Relaxed structures: Pm-3m PrCd(110) on P3121 BeF2(10-11)

4 cells of PrCd(110) on 3 of BeF2(10-11), with [1-11] along [2-1-1-3]; the film is strained by +3.8% and +3.0% in the plane and −3.2% along its normal. The learned potential PET-MAD placed the film on the substrate, for up to three pairs of terminations. DFT then relaxed up to 6 Å on each side of the interface, with the rest of the substrate held and the rest of the film rigid, and the same atoms of each slab alone.

The interface (54 Be, 20 Cd, 108 F and 20 Pr atoms), relaxed in r2SCAN+rVV10:
202
Lattice="2.3064 6.473 0 -11.532 6.473 0 0 0 44.8" pbc="T T F"
F -10.318 8.039 7.046
F -5.706 8.039 7.046
F -1.093 8.039 7.046
F -5.177 3.282 7.814
F -0.564 3.282 7.814
F -7.483 9.755 7.814
Be 0.357 2.03 8.097
F -7.184 4.867 8.094
F -2.571 4.867 8.094
Be -6.562 8.503 8.097
Be -1.949 8.503 8.097
F -9.49 11.34 8.094
Be -8.097 6.015 8.367
Be -3.484 6.015 8.367
Be 1.129 6.015 8.367
F -9.521 5.681 8.542
F -4.908 5.681 8.542
F -0.296 5.681 8.542
F -0.716 0.902 8.599
Be -5.792 4.388 8.622
Be -1.179 4.388 8.622
F -7.635 7.375 8.599
F -3.023 7.375 8.599
Be -8.098 10.861 8.622
F -3.517 2.358 9.471
F -10.436 8.831 9.471
F -5.823 8.831 9.471
F -5.893 4.051 10.131
F -1.28 4.051 10.131
F -8.199 10.524 10.131
Be -3.542 1.998 10.952
F -7.612 5.654 10.98
F -2.999 5.654 10.98
F 1.613 5.654 10.98
Be -10.461 8.471 10.952
Be -5.848 8.471 10.952
F -9.568 7.222 11.228
F -4.956 7.222 11.228
F -0.343 7.222 11.228
Be -6.741 4.405 11.366
Be -2.128 4.405 11.366
Be -9.048 10.878 11.366
F -0.344 1.658 11.469
F -7.263 8.131 11.469
F -2.65 8.131 11.469
Be -8.152 6.911 11.745
Be -3.539 6.911 11.745
Be 1.074 6.911 11.745
F -3.043 3.231 11.75
F -9.963 9.704 11.75
F -5.35 9.704 11.75
F -5.837 4.709 12.575
F -1.224 4.709 12.575
F -8.143 11.182 12.575
F -8.143 6.597 13.259
F -3.531 6.597 13.259
F 1.082 6.597 13.259
Be -5.864 4.422 14.099
Be -1.252 4.422 14.099
Be -8.171 10.895 14.099
F -9.928 8.104 14.152
F -5.315 8.104 14.152
F -0.702 8.104 14.152
F -4.993 3.175 14.398
F -0.38 3.175 14.398
F -7.299 9.648 14.398
Be -9.029 6.886 14.489
Be -4.416 6.886 14.489
Be 0.197 6.886 14.489
F -7.299 4.124 14.58
F -2.687 4.124 14.58
F -9.606 10.597 14.58
F -9.928 5.668 14.825
F -5.315 5.668 14.825
F -0.702 5.668 14.825
Be -3.558 2.876 14.879
Be -10.477 9.349 14.879
Be -5.864 9.349 14.879
F -1.224 0.702 15.719
F -8.143 7.175 15.719
F -3.531 7.175 15.719
F -3.531 2.589 16.403
F -10.45 9.062 16.403
F -5.837 9.062 16.403
Be -8.171 6.888 17.242
Be -3.558 6.888 17.242
Be 1.055 6.888 17.242
F -5.315 4.096 17.296
F -0.702 4.096 17.296
F -7.621 10.569 17.296
F -7.299 5.64 17.541
F -2.687 5.64 17.541
F 1.926 5.64 17.541
Be -4.416 2.878 17.632
Be 0.197 2.878 17.632
Be -6.723 9.351 17.632
F -9.606 6.589 17.723
F -4.993 6.589 17.723
F -0.38 6.589 17.723
F -0.702 1.66 17.969
Be -5.864 5.342 18.022
Be -1.252 5.342 18.022
F -7.621 8.133 17.969
F -3.008 8.133 17.969
Be -8.171 11.815 18.022
F -3.531 3.167 18.862
F 1.082 3.167 18.862
F -5.837 9.64 18.862
F -5.837 5.054 19.546
F -1.224 5.054 19.546
F -8.143 11.528 19.546
Be -3.53 2.721 20.332
F -7.705 6.572 20.345
F -3.096 6.431 20.414
Be -10.466 9.365 20.402
Be -5.861 9.374 20.389
F -2.578 1.562 20.608
F -4.994 8.11 20.631
Be -6.776 5.408 20.746
F 1.784 6.57 20.67
F -9.62 8.117 20.732
Be -2.096 5.33 20.761
F -2.643 8.908 20.797
F -7.3 9.065 20.826
F -0.379 2.619 20.891
Be -8.907 11.747 20.88
Be -3.609 7.722 21.141
F -9.911 10.598 21.111
F -5.268 10.605 21.111
Be -8.166 7.817 21.164
Be -1.162 1.34 21.284
F -3.05 4.019 21.257
F -1.161 5.585 21.913
F -5.952 5.901 21.959
F -7.943 11.808 22.069
F -3.562 7.413 22.62
F -8.032 7.528 22.658
F -1.25 1.173 22.819
Be -3.499 3.762 22.983
F -3.382 2.264 23.076
F -4.882 4.229 23.303
Be -1.033 5.077 23.4
Be -5.79 5.502 23.449
F -0.049 3.942 23.522
Be -7.979 11.714 23.648
F -2.47 4.57 23.721
F -5.055 9.102 23.765
Be -0.108 7.77 23.86
F -9.533 9.082 23.918
Be -8.768 7.743 24.029
Be -4.125 7.888 24.031
F -7.107 5.121 24.129
F -9.447 11.531 24.102
F -0.657 6.341 24.164
F -9.786 6.593 24.166
F -7.076 10.553 24.172
F -5.111 6.607 24.334
Be 1.16 3.794 24.558
Be -5.583 10.266 24.711
F -2.937 8.141 24.902
F -2.191 1.833 25.244
F -7.77 7.77 25.189
Pr -4.074 2.762 26.842
Pr -6.362 6.3 26.832
Cd 0.058 3.222 26.935
Pr 0.726 6.359 26.948
Pr -8.3 9.56 26.976
Cd -5.026 9.663 27.142
Cd -2.865 5.995 27.219
Cd -9.759 6.351 27.328
Cd -5.205 4.522 29.432
Cd -9.752 11.121 29.522
Pr -1.661 4.439 29.604
Cd -0.66 7.715 29.59
Cd -7.461 7.846 29.569
Pr -4.048 7.791 29.651
Pr -10.938 7.952 29.685
Pr -6.271 11.134 29.774
Pr -3.907 3.038 32.274
Cd -0.447 3.038 32.274
Cd -9.673 6.274 32.274
Pr -6.213 6.274 32.274
Cd -2.754 6.274 32.274
Pr 0.706 6.274 32.274
Pr -8.52 9.511 32.274
Cd -5.06 9.511 32.274
Pr -1.605 4.649 34.931
Pr -10.831 7.885 34.931
Pr -3.912 7.885 34.931
Pr -6.218 11.122 34.931
Cd -5.061 4.657 35.076
Cd -7.368 7.893 35.076
Cd -0.449 7.893 35.076
Cd -9.674 11.13 35.076
Cd -0.44 3.043 37.565
Cd -9.666 6.28 37.565
Cd -2.747 6.28 37.565
Cd -5.053 9.516 37.565
Pr -3.905 3.04 37.671
Pr -6.211 6.276 37.671
Pr 0.708 6.276 37.671
Pr -8.518 9.513 37.671

The strained slab of Pm-3m PrCd(110) alone (20 Cd and 20 Pr atoms), relaxed in r2SCAN+rVV10:
40
Lattice="2.3064 6.473 0 -11.532 6.473 0 0 0 24" pbc="T T F"
Pr -3.9 2.994 6.78
Cd -0.436 3.001 6.767
Cd -9.659 6.237 6.769
Pr -6.202 6.235 6.776
Cd -2.739 6.23 6.771
Pr 0.717 6.234 6.777
Pr -8.51 9.473 6.777
Cd -5.049 9.474 6.772
Cd -5.085 4.589 9.323
Cd -7.385 7.836 9.322
Cd -0.473 7.823 9.325
Cd -9.694 11.069 9.325
Pr -1.611 4.596 9.354
Pr -10.837 7.839 9.352
Pr -3.919 7.833 9.354
Pr -6.222 11.079 9.354
Pr -3.895 2.999 11.996
Cd -0.436 2.999 11.996
Cd -9.661 6.236 11.996
Pr -6.202 6.236 11.996
Cd -2.742 6.236 11.996
Pr 0.717 6.236 11.996
Pr -8.508 9.472 11.996
Cd -5.049 9.472 11.996
Pr -1.594 4.61 14.653
Pr -10.819 7.846 14.653
Pr -3.9 7.846 14.653
Pr -6.207 11.083 14.653
Cd -5.05 4.618 14.798
Cd -7.356 7.854 14.798
Cd -0.437 7.854 14.798
Cd -9.663 11.091 14.798
Cd -0.429 3.004 17.287
Cd -9.654 6.241 17.287
Cd -2.735 6.241 17.287
Cd -5.041 9.477 17.287
Pr -3.893 3.001 17.393
Pr -6.199 6.237 17.393
Pr 0.72 6.237 17.393
Pr -8.506 9.474 17.393
